Relaxed structures: F-43m NbFeSb(110) on R-3m Sr3P2O8(01-12)

3 cells of NbFeSb(110) on 2 of Sr3P2O8(01-12), with [1-1-2] along [01-1-1]; the film is strained by +4.8% and +0.5% in the plane and −2.1% along its normal. The learned potential PET-MAD placed the film on the substrate, for up to three pairs of terminations. DFT then relaxed up to 6 Å on each side of the interface, with the rest of the substrate held and the rest of the film rigid, and the same atoms of each slab alone.

The interface (33 Fe, 33 Nb, 80 O, 20 P, 33 Sb and 30 Sr atoms), relaxed in r2SCAN+rVV10:
229
Lattice="0 7.2728 0 -10.7265 0 0 0 0 57.6" pbc="T T F"
O -8.045 3.683 6.999
O -2.681 3.683 6.999
Sr -5.365 3.048 7.486
Sr -0.002 3.048 7.486
O -8.037 6.2 7.607
O -2.674 6.2 7.607
P -8.043 4.766 8.09
P -2.68 4.766 8.09
O -9.35 1.553 8.933
O -6.74 1.552 8.935
O -3.987 1.553 8.933
O -1.377 1.552 8.935
O -9.318 4.544 9.003
O -6.769 4.541 9.006
O -3.955 4.544 9.003
O -1.406 4.541 9.006
Sr -10.725 6.704 9.109
Sr -5.361 6.704 9.109
P -8.045 1.377 9.742
P -2.682 1.377 9.742
O -8.045 7.269 10.423
O -2.681 7.269 10.423
Sr -10.725 2.969 10.782
Sr -5.362 2.969 10.782
O -8.047 2.47 10.858
O -2.683 2.47 10.858
O -5.364 5.542 11.321
O -0.001 5.542 11.321
Sr -8.044 5.032 11.392
Sr -2.681 5.032 11.392
O -5.363 0.746 11.748
O 0 0.746 11.748
P -5.363 6.643 12.414
P 0 6.643 12.414
O -9.469 3.477 13.101
O -6.621 3.477 13.101
O -4.105 3.477 13.101
O -1.258 3.477 13.101
Sr -8.045 1.34 13.198
Sr -2.682 1.34 13.198
O -9.469 6.476 13.295
O -6.621 6.476 13.295
O -4.105 6.476 13.295
O -1.258 6.476 13.295
P -5.363 3.31 13.982
P 0 3.31 13.982
O -5.363 1.927 14.633
O 0 1.927 14.633
Sr -8.045 4.933 14.929
Sr -2.682 4.933 14.929
O -5.363 4.404 15.072
O 0 4.404 15.072
O -8.045 0.253 15.526
O -2.682 0.253 15.526
Sr -5.363 6.997 15.669
Sr 0 6.997 15.669
O -8.045 2.731 15.965
O -2.682 2.731 15.965
P -8.045 1.348 16.616
P -2.682 1.348 16.616
O -9.303 5.454 17.304
O -6.787 5.454 17.304
O -3.939 5.454 17.304
O -1.424 5.454 17.304
Sr -5.363 3.318 17.401
Sr 0 3.318 17.401
O -9.303 1.181 17.497
O -6.787 1.181 17.497
O -3.939 1.181 17.497
O -1.424 1.181 17.497
P -8.045 5.287 18.185
P -2.682 5.287 18.185
O -8.045 3.904 18.836
O -2.682 3.904 18.836
Sr -5.363 6.911 19.132
Sr 0 6.911 19.132
O -8.045 6.382 19.275
O -2.682 6.382 19.275
O -5.363 2.231 19.729
O 0 2.231 19.729
Sr -8.045 1.702 19.872
Sr -2.682 1.702 19.872
O -5.363 4.709 20.168
O 0 4.709 20.168
P -5.363 3.325 20.819
P 0 3.325 20.819
O -9.469 0.159 21.506
O -6.621 0.159 21.506
O -4.105 0.159 21.506
O -1.258 0.159 21.506
Sr -8.045 5.295 21.603
Sr -2.682 5.295 21.603
O -9.469 3.158 21.7
O -6.621 3.158 21.7
O -4.105 3.158 21.7
O -1.258 3.158 21.7
P -5.365 0.014 22.389
P -10.723 7.228 22.381
O -10.704 5.822 22.97
O -5.401 5.906 23.048
Sr -2.627 1.522 23.367
Sr -8.103 1.578 23.396
O -10.703 1.014 23.508
O -5.366 1.103 23.507
Sr -5.395 3.719 23.937
O -8.036 4.178 23.89
O -2.718 4.04 23.959
Sr -0.023 3.663 24.06
O -2.742 6.538 24.18
O -7.988 6.651 24.521
P -2.702 5.228 24.975
P -8.054 5.2 25.065
O -1.442 1.938 25.603
O -9.31 2.209 25.663
Sr -5.531 7.059 25.71
O -9.377 5.042 25.822
O -4.003 5.078 25.794
O -1.391 5.165 25.78
O -6.77 4.925 25.87
Sr -10.573 7.232 25.876
O -6.874 1.872 26.092
O -3.77 1.319 26.366
P -2.401 1.837 26.807
P -8.26 1.986 26.782
Sr -5.19 3.426 27.29
O -2.583 3.203 27.441
Sr -0.106 3.806 27.502
O -8.717 0.751 27.568
O -8.261 3.218 27.732
O -1.61 0.938 27.84
Nb -0.952 0.739 29.82
Sb -6.237 0.896 29.757
Fe -8.947 0.989 29.814
Nb -7.969 3.289 29.837
Sb -9.804 5.759 29.79
Sb -2.915 3.54 30.04
Fe -5.464 3.417 30.133
Nb -4.601 5.825 30.072
Fe -1.794 5.814 30.111
Fe -1.813 2.128 31.817
Sb -9.929 2.186 31.832
Nb -8.145 7.067 31.846
Nb -4.6 2.132 31.95
Fe -8.987 4.585 31.923
Nb -0.905 4.636 31.904
Fe -5.411 6.971 31.929
Sb -6.433 4.627 32.033
Sb -2.78 7.06 32.002
Fe -9.006 0.964 33.94
Sb -2.747 3.374 33.939
Sb -6.372 0.956 33.98
Nb -0.946 0.96 33.957
Nb -8.165 3.359 33.969
Fe -5.396 3.358 34.004
Sb -9.904 5.822 33.968
Nb -4.54 5.775 34.004
Fe -1.809 5.798 33.998
Sb -9.926 2.168 36.013
Nb -4.541 2.157 36.013
Fe -1.836 2.151 36.012
Fe -8.987 4.575 36.012
Sb -6.351 4.592 36.013
Nb -0.966 4.582 36.013
Nb -8.117 7.006 36.013
Fe -5.411 6.999 36.012
Sb -2.775 7.016 36.013
Fe -8.987 0.939 38.058
Nb -0.966 0.945 38.058
Sb -6.351 0.955 38.058
Nb -8.117 3.369 38.058
Fe -5.411 3.363 38.058
Sb -2.775 3.38 38.058
Sb -9.926 5.804 38.058
Nb -4.541 5.794 38.058
Fe -1.836 5.787 38.058
Sb -9.926 2.168 40.104
Nb -4.541 2.157 40.104
Fe -1.836 2.151 40.104
Fe -8.987 4.575 40.104
Sb -6.351 4.592 40.104
Nb -0.966 4.582 40.104
Nb -8.117 7.006 40.104
Fe -5.411 6.999 40.104
Sb -2.775 7.016 40.104
Fe -8.987 0.939 42.149
Nb -0.966 0.945 42.15
Nb -8.117 3.369 42.15
Fe -5.411 3.363 42.149
Nb -4.541 5.794 42.15
Fe -1.836 5.787 42.149
Sb -6.351 0.955 42.15
Sb -2.775 3.38 42.15
Sb -9.926 5.804 42.15
Sb -9.926 2.168 44.196
Nb -4.541 2.157 44.196
Fe -1.836 2.151 44.195
Fe -8.987 4.575 44.195
Sb -6.351 4.592 44.196
Nb -0.966 4.582 44.196
Nb -8.117 7.006 44.196
Fe -5.411 6.999 44.195
Sb -2.775 7.016 44.196
Fe -8.98 0.933 46.209
Nb -0.961 0.932 46.213
Nb -8.113 3.356 46.213
Fe -5.404 3.358 46.209
Nb -4.537 5.78 46.213
Fe -1.829 5.782 46.209
Sb -6.342 0.945 46.272
Sb -2.766 3.369 46.272
Sb -9.917 5.794 46.272
Sb -9.934 2.168 48.237
Sb -6.359 4.593 48.237
Sb -2.783 7.017 48.237
Fe -1.796 2.094 48.307
Fe -8.947 4.518 48.307
Fe -5.372 6.942 48.307
Nb -4.546 2.169 48.365
Nb -0.97 4.593 48.365
Nb -8.121 7.017 48.365
Fe -8.973 0.946 50.152
Nb -0.951 0.906 50.204
Nb -8.102 3.331 50.204
Fe -5.398 3.37 50.152
Nb -4.527 5.755 50.204
Fe -1.822 5.795 50.152
Sb -6.312 0.893 50.507
Sb -2.737 3.317 50.507
Sb -9.888 5.741 50.507

The strained slab of F-43m NbFeSb(110) alone (33 Fe, 33 Nb and 33 Sb atoms), relaxed in r2SCAN+rVV10:
99
Lattice="0 7.2728 0 -10.7265 0 0 0 0 34.56" pbc="T T F"
Sb -6.341 0.809 6.89
Sb -2.766 3.233 6.89
Sb -9.916 5.658 6.89
Nb -1.016 0.846 7.199
Fe -9.038 0.884 7.229
Nb -8.167 3.27 7.199
Fe -5.462 3.309 7.228
Nb -4.592 5.694 7.199
Fe -1.886 5.732 7.228
Nb -4.611 2.144 9.031
Nb -1.035 4.569 9.03
Nb -8.186 6.993 9.03
Fe -1.838 2.04 9.059
Fe -8.989 4.465 9.059
Fe -5.413 6.889 9.059
Sb -9.993 2.127 9.158
Sb -6.418 4.551 9.159
Sb -2.842 6.975 9.158
Sb -6.375 0.879 11.122
Sb -2.8 3.304 11.122
Sb -9.951 5.728 11.122
Fe -9.019 0.876 11.165
Nb -1.002 0.859 11.168
Nb -8.153 3.283 11.168
Fe -5.443 3.301 11.165
Nb -4.577 5.707 11.168
Fe -1.868 5.725 11.165
Sb -9.963 2.098 13.189
Nb -4.579 2.087 13.188
Fe -1.873 2.081 13.188
Fe -9.024 4.505 13.188
Sb -6.388 4.522 13.189
Nb -1.003 4.511 13.188
Nb -8.154 6.936 13.188
Fe -5.449 6.929 13.188
Sb -2.812 6.946 13.189
Fe -9.024 0.869 15.234
Sb -6.388 0.885 15.234
Nb -1.003 0.875 15.234
Nb -8.154 3.299 15.234
Fe -5.449 3.293 15.234
Sb -2.812 3.31 15.234
Sb -9.963 5.734 15.234
Nb -4.579 5.724 15.234
Fe -1.873 5.717 15.234
Sb -9.963 2.098 17.28
Nb -4.579 2.087 17.28
Fe -1.873 2.081 17.28
Fe -9.024 4.505 17.28
Sb -6.388 4.522 17.28
Nb -1.003 4.511 17.28
Nb -8.154 6.936 17.28
Fe -5.449 6.929 17.28
Sb -2.812 6.946 17.28
Fe -9.024 0.869 19.325
Sb -6.388 0.885 19.326
Nb -1.003 0.875 19.326
Nb -8.154 3.299 19.326
Fe -5.449 3.293 19.325
Sb -2.812 3.31 19.326
Sb -9.963 5.734 19.326
Nb -4.579 5.724 19.326
Fe -1.873 5.717 19.325
Sb -9.963 2.098 21.372
Nb -4.579 2.087 21.372
Fe -1.873 2.081 21.371
Fe -9.024 4.505 21.371
Sb -6.388 4.522 21.372
Nb -1.003 4.511 21.372
Nb -8.154 6.936 21.372
Fe -5.449 6.929 21.371
Sb -2.812 6.946 21.372
Fe -9.017 0.863 23.385
Sb -6.379 0.875 23.448
Nb -0.999 0.862 23.389
Nb -8.15 3.286 23.389
Fe -5.441 3.288 23.385
Sb -2.803 3.299 23.448
Sb -9.954 5.724 23.448
Nb -4.574 5.71 23.389
Fe -1.866 5.712 23.385
Sb -9.972 2.098 25.413
Sb -6.396 4.522 25.413
Sb -2.821 6.947 25.413
Fe -1.833 2.024 25.483
Nb -4.583 2.099 25.54
Fe -8.984 4.448 25.483
Nb -1.007 4.523 25.54
Nb -8.158 6.947 25.54
Fe -5.409 6.872 25.483
Fe -9.011 0.876 27.328
Fe -5.435 3.3 27.328
Fe -1.86 5.725 27.328
Nb -0.989 0.836 27.38
Nb -8.14 3.261 27.38
Nb -4.564 5.685 27.38
Sb -6.349 0.823 27.683
Sb -2.774 3.247 27.683
Sb -9.925 5.671 27.683
